Relaxed structures from a DFT study of these cases:
- an O vacancy with 2 La in place of Hf and Zr beside it near the interface of orthorhombic Hf0.5Zr0.5O2(100) on amorphous SiO2
- an O vacancy near the interface of orthorhombic Hf0.5Zr0.5O2(100) on amorphous SiO2

They can include metastable forms and reference structures, such as a clean host or a free molecule. Learned potentials proposed many of the starting structures, and made any amorphous part.

A periodic cell (Hf24La2O173Si37Zr24, charge -1, net moment 1 μB), relaxed in r2SCAN:
260
Lattice="11.3069 0 0 0.0483 11.343 0 0 0 25.8547" pbc="T T T"
O 11.187 10.301 0.024
O 6.738 1.104 0.108
O 2.866 6.033 0.116
O 0.357 6.823 0.249
O 4.936 7.695 0.215
O 7.268 8.889 0.224
O 9.317 1.922 0.258
O 4.895 4.176 0.342
O 2.451 10.957 0.351
Zr 2.413 1.891 0.942
Zr 9.105 4.166 0.931
Hf 1.093 5.021 0.935
Hf 3.56 9.336 1.034
Zr 11.29 8.631 1.173
Hf 5.914 2.832 1.314
Zr 4.637 5.874 1.278
Zr 6.834 10.745 1.253
Hf 10.465 0.658 1.43
Hf 8.227 7.446 1.37
O 4.253 1.66 1.734
O 8.797 10.797 1.711
O 10.908 3.746 1.81
O 6.591 6.257 1.817
O 1.863 8.495 1.836
O 0.933 1.154 2.447
O 7.676 3.383 2.39
O 2.019 3.475 2.394
O 5.3 10.15 2.364
O 9.893 7.989 2.532
O 3.175 5.655 2.628
O 8.887 5.673 2.56
O 4.15 7.986 2.647
O 6.485 1.084 2.698
O 11.036 10.29 2.673
O 5.272 4.117 2.94
O 0.677 6.208 2.895
O 7.473 8.749 2.925
O 3.001 10.799 3.018
O 9.783 1.681 3.084
Zr 4.594 0.586 3.604
Zr 0.254 2.924 3.611
Zr 7.051 5.2 3.635
Zr 2.414 7.407 3.615
Zr 9.265 9.766 3.715
Hf 5.644 8.676 3.949
Hf 7.944 1.885 3.999
Hf 3.419 4.159 4
Hf 10.294 6.378 4.009
Hf 1.251 10.958 3.982
O 3.476 2.07 4.404
O 5.812 6.613 4.426
O 10.322 4.316 4.485
O 1.236 8.87 4.473
O 8.088 11.176 4.488
O 0.498 1.367 5.032
O 7.29 3.639 5.024
O 9.572 8.178 5.045
O 5.055 10.423 5.004
O 2.743 5.902 5.102
O 1.667 3.648 5.193
O 8.463 5.919 5.205
O 6.183 1.378 5.274
O 3.946 8.17 5.256
O 10.717 10.469 5.272
O 6.968 8.901 5.64
O 9.156 2.092 5.741
O 4.685 4.348 5.662
O 0.171 6.607 5.699
O 2.451 11.164 5.713
Zr 2.29 1.896 6.285
Zr 9.105 4.172 6.294
Zr 4.569 6.438 6.275
Zr 0.067 8.733 6.29
Zr 6.861 10.978 6.279
Hf 10.36 0.72 6.637
Hf 5.863 2.964 6.621
Hf 8.128 7.543 6.607
Hf 3.628 9.773 6.623
Hf 1.353 5.231 6.652
O 4.142 1.81 7.086
O 10.945 4.058 7.14
O 6.428 6.355 7.072
O 1.925 8.61 7.096
O 8.693 10.9 7.14
O 0.821 1.253 7.644
O 5.394 10.32 7.62
O 7.626 3.533 7.692
O 3.139 5.768 7.681
O 9.906 8.061 7.653
O 8.787 5.798 7.834
O 6.507 1.27 7.899
O 2.01 3.498 7.874
O 4.269 8.082 7.874
O 11.056 10.338 7.86
O 5.246 4.097 8.336
O 0.747 6.335 8.348
O 7.509 8.633 8.332
O 9.751 1.83 8.431
O 3.014 10.889 8.399
Zr 4.74 0.723 8.91
Zr 6.939 5.342 8.89
Zr 2.497 7.561 8.897
Zr 0.206 2.975 8.953
Zr 9.24 9.877 8.967
Hf 10.203 6.55 9.192
Hf 7.907 2.006 9.321
Hf 3.451 4.185 9.28
Hf 5.691 8.796 9.301
Hf 1.162 10.959 9.282
O 1.156 8.834 9.625
O 5.656 6.681 9.687
O 3.591 2.147 9.787
O 10.275 4.438 9.806
O 8.076 11.318 9.821
O 0.598 1.397 10.239
O 5.155 10.568 10.219
O 2.743 5.977 10.268
O 9.613 8.267 10.27
O 7.211 3.871 10.374
O 8.409 6.099 10.41
O 10.687 10.517 10.438
O 1.588 3.797 10.493
O 6.138 1.577 10.577
O 3.913 8.322 10.606
O 11.304 6.635 11.032
O 6.976 8.95 10.965
O 8.909 2.354 11.138
O 4.617 4.379 11.053
O 2.087 10.706 11.242
Zr 9.023 4.368 11.458
Zr 4.443 6.528 11.473
Zr 0.184 8.831 11.483
Zr 6.791 10.996 11.626
La 2.405 1.732 11.708
Hf 1.246 5.346 11.736
Hf 8.24 7.646 11.878
Hf 5.918 3.085 12.003
La 10.188 0.789 12.192
O 6.382 6.428 12.173
O 1.834 8.206 12.362
O 10.902 3.954 12.46
Hf 3.304 9.596 12.539
O 8.461 10.908 12.551
O 2.944 5.825 12.867
O 9.945 8.201 12.9
O 8.779 5.817 13.041
O 6.065 1.251 13.066
O 3.482 0.426 13.228
O 5.391 10.232 13.164
O 11.197 10.256 13.199
O 7.392 3.821 13.25
O 4.596 7.714 13.304
O 4.339 3.152 13.372
O 1.782 3.304 13.527
Si 6.11 7.239 13.619
O 7.335 8.24 13.63
Si 4.972 0.326 13.859
O 0.805 5.552 13.942
Si 0.193 3.811 14.01
Si 10.399 9.185 14.117
Si 7.781 5.148 14.161
O 11.049 2.112 14.335
Si 3.173 3.384 14.434
Si 2.344 5.991 14.401
O 2.677 9.655 14.439
O 6.45 5.991 14.645
O 0.241 8.475 15.004
O 3.093 4.798 15.209
O 9.221 9.578 15.167
O 2.442 7.241 15.385
Si 1.797 8.74 15.393
O 5.003 0.59 15.487
O 3.001 2.212 15.533
O 8.641 4.942 15.528
Si 11.047 1.618 15.894
O 0.316 0.114 15.964
O 9.5 1.562 16.375
Si 4.263 1.721 16.405
O 9.384 7.32 16.507
O 5.172 3.075 16.581
Si 9.132 8.921 16.652
Si 9.375 5.731 16.754
O 0.546 2.667 16.864
O 1.66 9.403 16.898
O 10.828 5.043 16.985
Si 0.441 10.425 17.227
O 7.59 2.972 17.404
O 7.692 9.157 17.411
O 10.334 9.638 17.491
Si 8.835 2.045 17.764
Si 6.136 3.495 17.809
O 3.798 1.3 17.912
Si 11.191 3.743 17.901
O 6.171 5.073 18.197
O 8.707 5.457 18.192
O 0.601 0.073 18.506
O 8.365 0.76 18.604
O 9.931 2.943 18.556
Si 7.056 8.875 18.896
O 5.661 2.659 19.109
O 0.787 4.228 19.144
Si 7.395 5.754 19.055
O 5.45 8.988 19.202
O 7.359 7.34 19.259
Si 4.339 1.771 19.384
O 1.238 6.819 19.584
O 0.71 9.368 19.921
O 7.761 9.915 19.918
Si 0.316 10.915 20.012
Si 8.551 11.319 20.006
O 4.771 0.459 20.192
Si 1.168 5.338 20.248
O 3.362 2.605 20.39
O 3.114 8.524 20.416
O 10.075 11.036 20.374
O 7.516 5.058 20.501
Si 1.547 8.139 20.481
Si 4.701 8.688 20.629
O 2.64 5.045 20.819
O 1.064 0.414 21.115
O 7.941 0.929 21.161
O 5.09 4.391 21.172
Si 3.589 3.893 21.392
O 5.295 7.368 21.354
O 0.204 5.421 21.567
Si 6.578 4.591 21.732
O 5.002 9.836 21.736
Si 4.708 0.077 21.769
O 0.959 7.886 21.97
O 7.147 3.199 22.283
O 3.293 0.41 22.406
Si 7.249 1.606 22.425
Si 1.719 0.656 22.562
O 5.806 0.907 22.612
Si 0.432 6.548 22.741
O 6.501 5.706 22.906
Si 5.499 6.984 22.921
O 3.378 3.693 22.99
O 1.413 2.148 23.112
O 4.091 6.69 23.632
O 10.39 6.71 23.613
O 1.219 10.94 23.665
O 8.153 1.386 23.754
O 1.625 6.224 23.768
O 6.206 8.195 23.751
Si 2.509 2.882 24.109
Si 2.809 6.967 24.623
O 3.312 1.772 24.942
O 2.658 8.5 25.107
Si 7.95 1.931 25.248
Si 10.195 6.467 25.229
Si 5.884 8.708 25.236
Si 1.136 11.13 25.256
O 1.861 3.626 25.449
O 10.688 4.829 25.504
O 7.454 3.437 25.583
O 5.207 10.138 25.583
O 0.592 1.26 25.763
O 8.64 5.936 25.787
O 9.692 8.016 25.808

A periodic cell (Hf24La2O173Si37Zr24), relaxed in HSE06:
260
Lattice="11.3069 0 0 0.0483 11.343 0 0 0 25.8547" pbc="T T T"
O 11.201 10.279 0.049
O 6.753 1.105 0.14
O 2.878 6.024 0.124
O 4.959 7.688 0.23
O 7.28 8.891 0.237
O 9.327 1.936 0.282
O 0.36 6.817 0.274
O 4.92 4.19 0.358
O 2.454 10.951 0.357
Zr 2.41 1.868 0.946
Zr 9.115 4.167 0.943
Hf 1.101 5.01 0.931
Hf 3.569 9.328 1.027
Zr 11.295 8.614 1.192
Hf 5.921 2.834 1.324
Zr 4.647 5.873 1.281
Zr 6.838 10.736 1.257
Hf 10.466 0.641 1.429
Hf 8.228 7.442 1.382
O 4.248 1.679 1.748
O 8.793 10.801 1.728
O 10.906 3.783 1.842
O 6.588 6.262 1.849
O 1.865 8.51 1.853
O 0.927 1.152 2.446
O 7.681 3.388 2.402
O 2.013 3.465 2.399
O 5.307 10.153 2.366
O 9.892 7.987 2.544
O 3.181 5.652 2.624
O 8.88 5.671 2.582
O 6.482 1.082 2.703
O 4.148 7.985 2.652
O 11.03 10.28 2.68
O 5.283 4.129 2.949
O 0.692 6.24 2.916
O 7.48 8.762 2.927
O 3.01 10.824 3.018
O 9.799 1.691 3.083
Zr 4.596 0.582 3.588
Zr 0.255 2.915 3.602
Zr 7.052 5.194 3.635
Zr 2.411 7.398 3.599
Zr 9.263 9.759 3.706
Hf 5.646 8.67 3.94
Hf 7.954 1.88 3.989
Hf 3.421 4.154 3.988
Hf 10.297 6.375 4.013
Hf 1.257 10.951 3.972
O 3.497 2.071 4.412
O 10.351 4.32 4.511
O 5.836 6.614 4.45
O 1.261 8.87 4.487
O 8.112 11.178 4.491
O 0.515 1.361 5.025
O 7.308 3.635 5.026
O 9.581 8.176 5.042
O 5.066 10.421 4.989
O 2.754 5.898 5.096
O 1.672 3.641 5.182
O 8.473 5.907 5.218
O 6.208 1.369 5.27
O 3.967 8.156 5.263
O 10.726 10.459 5.26
O 6.987 8.912 5.628
O 9.179 2.105 5.731
O 4.699 4.354 5.659
O 0.178 6.619 5.711
O 2.465 11.167 5.701
Zr 2.312 1.887 6.249
Zr 9.123 4.162 6.28
Zr 4.576 6.423 6.257
Zr 0.073 8.731 6.264
Zr 6.871 10.968 6.25
Hf 10.371 0.711 6.61
Hf 5.884 2.955 6.595
Hf 1.359 5.227 6.636
Hf 8.122 7.54 6.59
Hf 3.633 9.763 6.598
O 4.16 1.816 7.064
O 6.424 6.37 7.096
O 1.923 8.617 7.097
O 8.69 10.919 7.132
O 10.943 4.081 7.18
O 0.833 1.252 7.625
O 9.901 8.074 7.631
O 5.402 10.312 7.586
O 7.646 3.53 7.69
O 3.142 5.766 7.666
O 2.031 3.48 7.822
O 8.789 5.788 7.84
O 11.051 10.341 7.84
O 6.519 1.266 7.885
O 4.256 8.083 7.886
O 5.29 4.105 8.319
O 7.507 8.646 8.323
O 9.776 1.848 8.411
O 0.765 6.351 8.361
O 3.031 10.9 8.37
Zr 4.758 0.691 8.846
Zr 0.242 2.929 8.908
Zr 6.949 5.327 8.864
Zr 2.481 7.576 8.868
Zr 9.235 9.89 8.931
Hf 3.485 4.152 9.216
Hf 10.187 6.607 9.159
Hf 7.926 1.987 9.302
Hf 5.691 8.78 9.291
Hf 1.173 10.955 9.251
O 1.161 8.855 9.613
O 3.686 2.135 9.736
O 5.664 6.661 9.711
O 8.098 11.315 9.824
O 10.52 4.53 9.953
O 0.627 1.383 10.231
O 2.752 5.955 10.231
O 9.545 8.302 10.233
O 5.174 10.569 10.181
O 1.682 3.688 10.373
O 7.254 3.86 10.372
O 8.44 6.072 10.379
O 10.688 10.529 10.414
O 6.205 1.566 10.595
O 3.926 8.289 10.632
O 9.056 2.407 11.047
O 11.247 6.763 10.992
O 6.942 8.933 10.977
O 4.607 4.362 11.058
O 2.137 10.747 11.193
Zr 9.042 4.38 11.43
Hf 1.114 5.296 11.386
Zr 4.448 6.469 11.433
Zr 0.133 8.851 11.457
La 2.51 1.685 11.633
Zr 6.765 10.973 11.618
Hf 8.191 7.617 11.865
Hf 5.963 3.057 11.997
La 10.167 0.753 12.137
O 6.392 6.303 12.146
O 1.782 8.291 12.292
O 11.007 4.064 12.535
Hf 3.265 9.584 12.497
O 8.433 10.949 12.539
O 2.297 5.771 12.937
O 9.878 8.228 12.864
O 6.025 1.19 13.048
O 8.812 5.782 13.007
O 5.361 10.169 13.134
O 7.515 3.734 13.214
O 11.146 10.267 13.191
O 3.45 0.372 13.255
O 4.379 3.094 13.324
O 4.542 7.407 13.322
O 1.844 3.109 13.549
Si 6.094 7.047 13.617
O 7.253 8.123 13.621
Si 4.948 0.253 13.86
Si 0.367 3.706 13.961
Si 7.876 5.062 14.146
Si 10.347 9.183 14.094
Si 3.26 3.305 14.425
O 2.71 9.505 14.424
O 10.917 2.405 14.569
Si 2.139 5.805 14.572
O 6.512 5.825 14.635
O 0.673 5.044 14.793
O 0.199 8.449 14.937
O 3.259 4.76 15.105
O 9.172 9.553 15.148
Si 1.753 8.667 15.368
O 5.005 0.518 15.486
O 8.789 4.91 15.482
O 2.274 7.121 15.452
O 3.045 2.176 15.551
O 0.301 0.206 15.962
Si 11.009 1.694 16.061
Si 4.289 1.649 16.427
O 9.477 1.561 16.52
O 9.39 7.321 16.511
O 5.201 2.998 16.578
Si 9.109 8.916 16.646
Si 9.37 5.735 16.776
O 1.611 9.413 16.829
O 0.523 2.705 17.022
O 10.785 5.067 17.175
Si 0.424 10.45 17.189
O 7.681 9.141 17.423
O 10.314 9.675 17.438
O 7.577 3.011 17.465
Si 6.096 3.482 17.832
O 3.805 1.246 17.926
Si 8.786 2.069 17.888
Si 11.145 3.765 18.063
O 8.565 5.47 18.127
O 6.059 5.059 18.211
O 0.608 0.057 18.492
O 8.277 0.788 18.697
O 9.88 2.955 18.69
Si 7.03 8.872 18.907
Si 7.295 5.752 19.042
O 5.626 2.64 19.121
O 5.433 9.027 19.231
O 0.773 4.208 19.279
O 7.273 7.329 19.26
Si 4.314 1.748 19.402
O 1.268 6.81 19.633
O 0.704 9.348 19.894
O 7.778 9.875 19.931
Si 0.319 10.894 19.997
Si 8.539 11.286 20.052
O 4.753 0.455 20.228
Si 1.188 5.349 20.329
O 10.08 11.027 20.344
O 3.333 2.595 20.39
O 7.471 5.043 20.474
Si 1.548 8.15 20.505
O 3.108 8.557 20.459
Si 4.696 8.712 20.662
O 2.662 5.045 20.872
O 1.063 0.372 21.118
O 5.091 4.323 21.223
O 7.954 0.839 21.255
Si 3.581 3.859 21.416
O 5.281 7.383 21.374
O 0.216 5.447 21.629
Si 6.585 4.567 21.736
Si 4.701 0.086 21.805
O 5.011 9.849 21.775
O 0.938 7.925 21.989
O 7.2 3.187 22.27
O 3.279 0.405 22.432
Si 7.252 1.596 22.458
Si 1.701 0.626 22.569
O 5.787 0.943 22.636
Si 0.431 6.593 22.776
O 6.512 5.699 22.892
Si 5.512 6.976 22.927
O 3.346 3.652 23.006
O 1.381 2.11 23.131
O 10.392 6.734 23.648
O 4.116 6.678 23.658
O 1.211 10.911 23.677
O 8.147 1.385 23.792
O 1.633 6.272 23.788
O 6.225 8.178 23.766
Si 2.478 2.848 24.119
Si 2.836 6.967 24.638
O 3.288 1.754 24.962
O 2.693 8.496 25.13
Si 5.901 8.698 25.244
Si 7.958 1.934 25.277
Si 10.199 6.466 25.254
Si 1.139 11.112 25.264
O 1.847 3.6 25.463
O 10.688 4.829 25.521
O 7.463 3.436 25.613
O 5.227 10.127 25.596
O 0.589 1.237 25.774
O 8.65 5.931 25.817
O 9.699 8.008 25.839

A periodic cell (Hf24La2O173Si37Zr24, charge -1, net moment 1 μB), relaxed in HSE06:
260
Lattice="11.3069 0 0 0.0483 11.343 0 0 0 25.8547" pbc="T T T"
O 6.758 1.094 0.138
O 2.883 6.017 0.119
O 11.212 10.27 0.054
O 4.958 7.685 0.231
O 7.282 8.89 0.233
O 9.33 1.922 0.265
O 0.371 6.819 0.261
O 4.928 4.192 0.358
O 2.467 10.951 0.363
Zr 9.114 4.164 0.949
Zr 2.408 1.873 0.955
Hf 1.104 5.016 0.954
Hf 3.571 9.321 1.037
Zr 11.295 8.606 1.202
Hf 5.921 2.832 1.329
Zr 4.646 5.869 1.293
Zr 6.838 10.732 1.275
Hf 10.464 0.641 1.44
Hf 8.227 7.439 1.382
O 8.793 10.803 1.733
O 4.245 1.682 1.753
O 10.906 3.772 1.841
O 6.589 6.262 1.845
O 1.866 8.51 1.854
O 7.678 3.386 2.402
O 2.009 3.462 2.407
O 5.299 10.152 2.374
O 0.926 1.151 2.453
O 9.884 7.989 2.546
O 3.166 5.649 2.622
O 8.879 5.67 2.576
O 6.476 1.081 2.71
O 4.145 7.981 2.657
O 11.026 10.28 2.689
O 5.277 4.137 2.944
O 0.682 6.243 2.903
O 7.474 8.771 2.922
O 3.006 10.827 3.033
O 9.791 1.691 3.084
Zr 4.589 0.584 3.607
Zr 0.249 2.914 3.618
Zr 7.05 5.198 3.645
Zr 2.412 7.402 3.616
Zr 9.261 9.76 3.724
Hf 7.947 1.881 4.007
Hf 3.42 4.155 4.003
Hf 10.293 6.375 4.021
Hf 5.645 8.675 3.958
Hf 1.251 10.952 3.992
O 3.501 2.076 4.425
O 5.831 6.619 4.443
O 10.345 4.321 4.503
O 1.257 8.871 4.489
O 8.108 11.179 4.501
O 0.506 1.364 5.033
O 7.298 3.639 5.025
O 9.577 8.178 5.049
O 5.061 10.428 5.005
O 2.75 5.901 5.096
O 1.675 3.638 5.196
O 8.472 5.909 5.213
O 6.204 1.373 5.288
O 3.96 8.164 5.265
O 10.726 10.459 5.279
O 6.982 8.916 5.634
O 9.172 2.105 5.737
O 4.695 4.362 5.658
O 0.182 6.621 5.699
O 2.46 11.177 5.715
Zr 2.293 1.891 6.284
Zr 9.108 4.166 6.296
Zr 4.572 6.432 6.274
Zr 0.07 8.728 6.291
Zr 6.865 10.974 6.279
Hf 10.361 0.717 6.639
Hf 5.863 2.964 6.621
Hf 1.353 5.23 6.65
Hf 8.126 7.542 6.608
Hf 3.627 9.772 6.623
O 4.137 1.828 7.097
O 6.422 6.371 7.082
O 1.919 8.628 7.106
O 8.688 10.916 7.149
O 10.94 4.077 7.152
O 0.821 1.261 7.638
O 9.907 8.063 7.647
O 5.394 10.327 7.61
O 7.626 3.537 7.685
O 3.138 5.774 7.671
O 8.776 5.801 7.833
O 6.498 1.274 7.902
O 2.003 3.5 7.873
O 4.257 8.088 7.877
O 11.046 10.341 7.862
O 5.253 4.115 8.327
O 0.754 6.351 8.338
O 7.517 8.652 8.322
O 9.762 1.847 8.421
O 3.021 10.91 8.392
Zr 4.739 0.722 8.9
Zr 0.208 2.971 8.947
Zr 6.937 5.339 8.884
Zr 2.491 7.561 8.889
Zr 9.241 9.875 8.96
Hf 10.204 6.545 9.184
Hf 7.913 2 9.317
Hf 3.453 4.184 9.273
Hf 5.694 8.798 9.293
Hf 1.165 10.956 9.282
O 1.169 8.839 9.629
O 5.673 6.688 9.682
O 3.622 2.153 9.8
O 10.298 4.445 9.812
O 8.097 11.318 9.821
O 0.6 1.4 10.231
O 5.169 10.576 10.199
O 2.749 5.979 10.252
O 9.612 8.265 10.255
O 7.223 3.868 10.361
O 8.417 6.088 10.398
O 10.693 10.508 10.435
O 1.602 3.791 10.483
O 6.162 1.572 10.571
O 3.919 8.317 10.592
O 4.631 4.401 11.037
O 11.313 6.646 11.017
O 6.985 8.965 10.952
O 8.933 2.366 11.119
O 2.106 10.731 11.223
Zr 9.027 4.364 11.442
Zr 4.446 6.532 11.452
Zr 0.171 8.824 11.47
Zr 6.787 11.001 11.615
La 2.406 1.73 11.692
Hf 1.24 5.34 11.718
Hf 8.232 7.641 11.86
Hf 5.915 3.087 11.983
La 10.176 0.777 12.177
O 6.379 6.435 12.156
O 1.82 8.234 12.344
O 10.898 3.965 12.455
Hf 3.296 9.603 12.529
O 8.439 10.948 12.552
O 2.934 5.839 12.839
O 9.936 8.198 12.884
O 6.045 1.256 13.046
O 8.77 5.811 13.016
O 5.384 10.243 13.142
O 3.469 0.423 13.22
O 7.382 3.826 13.231
O 11.176 10.248 13.181
O 4.316 3.144 13.334
O 4.594 7.71 13.277
O 1.77 3.29 13.514
Si 6.105 7.242 13.599
O 7.329 8.238 13.609
Si 4.959 0.33 13.842
O 0.811 5.543 13.921
Si 0.192 3.812 14.001
Si 7.772 5.153 14.137
Si 10.391 9.177 14.102
O 11.023 2.124 14.337
Si 3.166 3.381 14.409
Si 2.344 5.99 14.376
O 2.677 9.647 14.43
O 6.442 5.994 14.622
O 0.237 8.474 14.985
O 3.1 4.798 15.173
O 9.218 9.567 15.158
O 2.431 7.236 15.363
Si 1.791 8.736 15.375
O 4.996 0.594 15.469
O 3.004 2.223 15.52
O 8.63 4.959 15.507
Si 11.027 1.632 15.897
O 0.305 0.134 15.974
O 9.484 1.566 16.387
Si 4.26 1.723 16.391
O 9.384 7.323 16.506
O 5.171 3.072 16.568
Si 9.133 8.92 16.646
Si 9.357 5.735 16.742
O 0.523 2.678 16.867
O 1.652 9.405 16.875
O 10.803 5.045 16.985
Si 0.441 10.428 17.219
O 7.576 2.974 17.41
O 7.696 9.154 17.412
O 10.335 9.641 17.477
Si 8.821 2.051 17.773
Si 6.12 3.498 17.802
O 3.794 1.302 17.896
Si 11.17 3.753 17.904
O 6.148 5.075 18.185
O 8.676 5.464 18.172
O 0.616 0.05 18.514
O 8.353 0.776 18.624
O 9.913 2.954 18.559
Si 7.052 8.877 18.894
Si 7.371 5.757 19.042
O 5.636 2.67 19.099
O 0.761 4.239 19.148
O 5.448 8.993 19.206
O 7.34 7.34 19.253
Si 4.323 1.775 19.371
O 1.242 6.812 19.596
O 0.702 9.351 19.93
O 7.76 9.916 19.912
Si 0.316 10.897 20.016
Si 8.55 11.316 20.012
O 4.754 0.467 20.184
Si 1.16 5.334 20.257
O 3.347 2.602 20.38
O 3.111 8.522 20.418
O 10.075 11.026 20.361
O 7.486 5.056 20.484
Si 1.548 8.131 20.49
Si 4.696 8.696 20.631
O 2.63 5.027 20.817
O 1.05 0.383 21.137
O 7.957 0.909 21.187
O 5.075 4.368 21.207
Si 3.571 3.874 21.399
O 5.289 7.384 21.367
O 0.208 5.422 21.581
Si 6.572 4.587 21.729
O 4.99 9.851 21.729
Si 4.698 0.09 21.76
O 0.96 7.882 21.977
O 7.162 3.199 22.27
O 3.286 0.421 22.404
Si 7.25 1.607 22.429
Si 1.71 0.633 22.578
O 5.8 0.921 22.594
Si 0.439 6.549 22.754
O 6.508 5.711 22.892
Si 5.506 6.987 22.926
O 3.334 3.666 22.99
O 1.385 2.115 23.14
O 4.108 6.683 23.645
O 10.404 6.7 23.635
O 1.235 10.912 23.686
O 8.136 1.391 23.77
O 1.639 6.235 23.773
O 6.212 8.193 23.763
Si 2.483 2.86 24.124
Si 2.827 6.957 24.634
O 3.297 1.765 24.96
O 2.687 8.486 25.125
Si 5.898 8.7 25.25
Si 7.957 1.925 25.269
Si 10.208 6.459 25.251
Si 1.149 11.108 25.275
O 1.85 3.604 25.47
O 10.693 4.827 25.532
O 7.466 3.428 25.61
O 5.223 10.126 25.606
O 0.596 1.232 25.779
O 8.654 5.926 25.812
O 9.705 8 25.834
